Relaxed structures from a DFT study of PO adsorbed on Ir(111)

They can include metastable forms and reference structures, such as a clean host or a free molecule. Learned potentials proposed many of the starting structures, and made any amorphous part.

A slab (Ir96OP), relaxed in rev-vdW-DF2 with the first 64 atoms held:
98
Lattice="10.9144 0 0 -5.4572 9.4522 0 0 0 27.5" pbc="T T F"
Ir 1.364 0.788 6
Ir 4.093 0.788 6
Ir 6.822 0.788 6
Ir 9.55 0.788 6
Ir 0 3.151 6
Ir 2.729 3.151 6
Ir 5.457 3.151 6
Ir 8.186 3.151 6
Ir -1.364 5.514 6
Ir 1.364 5.514 6
Ir 4.093 5.514 6
Ir 6.822 5.514 6
Ir -2.729 7.877 6
Ir 0 7.877 6
Ir 2.729 7.877 6
Ir 5.457 7.877 6
Ir 0 0 8.228
Ir 2.729 0 8.228
Ir 5.457 0 8.228
Ir 8.186 0 8.228
Ir -1.364 2.363 8.228
Ir 1.364 2.363 8.228
Ir 4.093 2.363 8.228
Ir 6.822 2.363 8.228
Ir -2.729 4.726 8.228
Ir 0 4.726 8.228
Ir 2.729 4.726 8.228
Ir 5.457 4.726 8.228
Ir -4.093 7.089 8.228
Ir -1.364 7.089 8.228
Ir 1.364 7.089 8.228
Ir 4.093 7.089 8.228
Ir 0 1.575 10.456
Ir 2.729 1.575 10.456
Ir 5.457 1.575 10.456
Ir 8.186 1.575 10.456
Ir -1.364 3.938 10.456
Ir 1.364 3.938 10.456
Ir 4.093 3.938 10.456
Ir 6.822 3.938 10.456
Ir -2.729 6.301 10.456
Ir 0 6.301 10.456
Ir 2.729 6.301 10.456
Ir 5.457 6.301 10.456
Ir -4.093 8.665 10.456
Ir -1.364 8.665 10.456
Ir 1.364 8.665 10.456
Ir 4.093 8.665 10.456
Ir 1.364 0.788 12.684
Ir 4.093 0.788 12.684
Ir 6.822 0.788 12.684
Ir 9.55 0.788 12.684
Ir 0 3.151 12.684
Ir 2.729 3.151 12.684
Ir 5.457 3.151 12.684
Ir 8.186 3.151 12.684
Ir -1.364 5.514 12.684
Ir 1.364 5.514 12.684
Ir 4.093 5.514 12.684
Ir 6.822 5.514 12.684
Ir -2.729 7.877 12.684
Ir 0 7.877 12.684
Ir 2.729 7.877 12.684
Ir 5.457 7.877 12.684
Ir 2.737 -0.001 14.895
Ir 5.475 0.008 14.908
Ir 8.185 0.008 14.9
Ir 1.368 2.358 14.906
Ir 4.107 2.365 14.901
Ir 6.825 2.361 14.909
Ir 9.543 2.36 14.9
Ir -0.003 4.72 14.899
Ir 2.736 4.722 14.902
Ir 5.463 4.713 14.901
Ir 8.188 4.707 14.908
Ir -4.088 7.082 14.895
Ir -1.363 7.088 14.903
Ir 1.368 7.094 14.899
Ir 4.099 7.089 14.906
Ir -5.453 9.45 14.896
Ir 0.023 1.565 17.085
Ir 2.734 1.561 17.082
Ir -1.32 3.946 17.077
Ir 1.374 3.932 17.082
Ir 4.069 3.952 17.077
Ir -2.715 6.303 17.084
Ir 0.012 6.295 17.081
Ir 2.739 6.296 17.082
Ir 5.472 6.304 17.082
Ir 1.38 8.622 17.077
Ir 4.114 8.65 17.085
Ir -4.077 8.655 17.077
Ir -1.359 8.652 17.084
Ir 5.405 1.538 17.163
Ir 8.27 1.527 17.167
Ir 6.828 4.003 17.163
P 6.845 2.349 18.764
O 6.843 2.35 20.245

A slab (Ir96OP), relaxed in rev-vdW-DF2 with the first 64 atoms held:
98
Lattice="10.9144 0 0 -5.4572 9.4522 0 0 0 27.5" pbc="T T F"
Ir 1.364 0.788 6
Ir 4.093 0.788 6
Ir 6.822 0.788 6
Ir 9.55 0.788 6
Ir 0 3.151 6
Ir 2.729 3.151 6
Ir 5.457 3.151 6
Ir 8.186 3.151 6
Ir -1.364 5.514 6
Ir 1.364 5.514 6
Ir 4.093 5.514 6
Ir 6.822 5.514 6
Ir -2.729 7.877 6
Ir 0 7.877 6
Ir 2.729 7.877 6
Ir 5.457 7.877 6
Ir 0 0 8.228
Ir 2.729 0 8.228
Ir 5.457 0 8.228
Ir 8.186 0 8.228
Ir -1.364 2.363 8.228
Ir 1.364 2.363 8.228
Ir 4.093 2.363 8.228
Ir 6.822 2.363 8.228
Ir -2.729 4.726 8.228
Ir 0 4.726 8.228
Ir 2.729 4.726 8.228
Ir 5.457 4.726 8.228
Ir -4.093 7.089 8.228
Ir -1.364 7.089 8.228
Ir 1.364 7.089 8.228
Ir 4.093 7.089 8.228
Ir 0 1.575 10.456
Ir 2.729 1.575 10.456
Ir 5.457 1.575 10.456
Ir 8.186 1.575 10.456
Ir -1.364 3.938 10.456
Ir 1.364 3.938 10.456
Ir 4.093 3.938 10.456
Ir 6.822 3.938 10.456
Ir -2.729 6.301 10.456
Ir 0 6.301 10.456
Ir 2.729 6.301 10.456
Ir 5.457 6.301 10.456
Ir -4.093 8.665 10.456
Ir -1.364 8.665 10.456
Ir 1.364 8.665 10.456
Ir 4.093 8.665 10.456
Ir 1.364 0.788 12.684
Ir 4.093 0.788 12.684
Ir 6.822 0.788 12.684
Ir 9.55 0.788 12.684
Ir 0 3.151 12.684
Ir 2.729 3.151 12.684
Ir 5.457 3.151 12.684
Ir 8.186 3.151 12.684
Ir -1.364 5.514 12.684
Ir 1.364 5.514 12.684
Ir 4.093 5.514 12.684
Ir 6.822 5.514 12.684
Ir -2.729 7.877 12.684
Ir 0 7.877 12.684
Ir 2.729 7.877 12.684
Ir 5.457 7.877 12.684
Ir 0.005 0.001 14.888
Ir 2.727 0.002 14.902
Ir 8.197 0.004 14.903
Ir -1.349 2.367 14.914
Ir 1.36 2.365 14.913
Ir 4.091 2.363 14.902
Ir 6.833 2.363 14.902
Ir -2.728 4.726 14.889
Ir 0.004 4.71 14.914
Ir 2.731 4.721 14.888
Ir 5.46 4.725 14.904
Ir -4.09 7.087 14.904
Ir -1.359 7.079 14.902
Ir 1.366 7.078 14.903
Ir 4.097 7.087 14.903
Ir 0.004 9.45 14.893
Ir 2.777 1.548 17.09
Ir 5.471 1.569 17.078
Ir 8.162 1.551 17.086
Ir 4.107 3.934 17.078
Ir 6.83 3.934 17.077
Ir -2.72 6.296 17.078
Ir 0.009 6.334 17.086
Ir 2.742 6.293 17.078
Ir 5.464 6.298 17.083
Ir -4.083 8.655 17.079
Ir -1.352 8.656 17.078
Ir 1.381 8.655 17.081
Ir 4.107 8.658 17.078
Ir 0.018 1.52 17.177
Ir -1.401 3.959 17.183
Ir 1.421 3.951 17.176
P 0.006 3.149 18.81
O 0.004 3.15 20.292
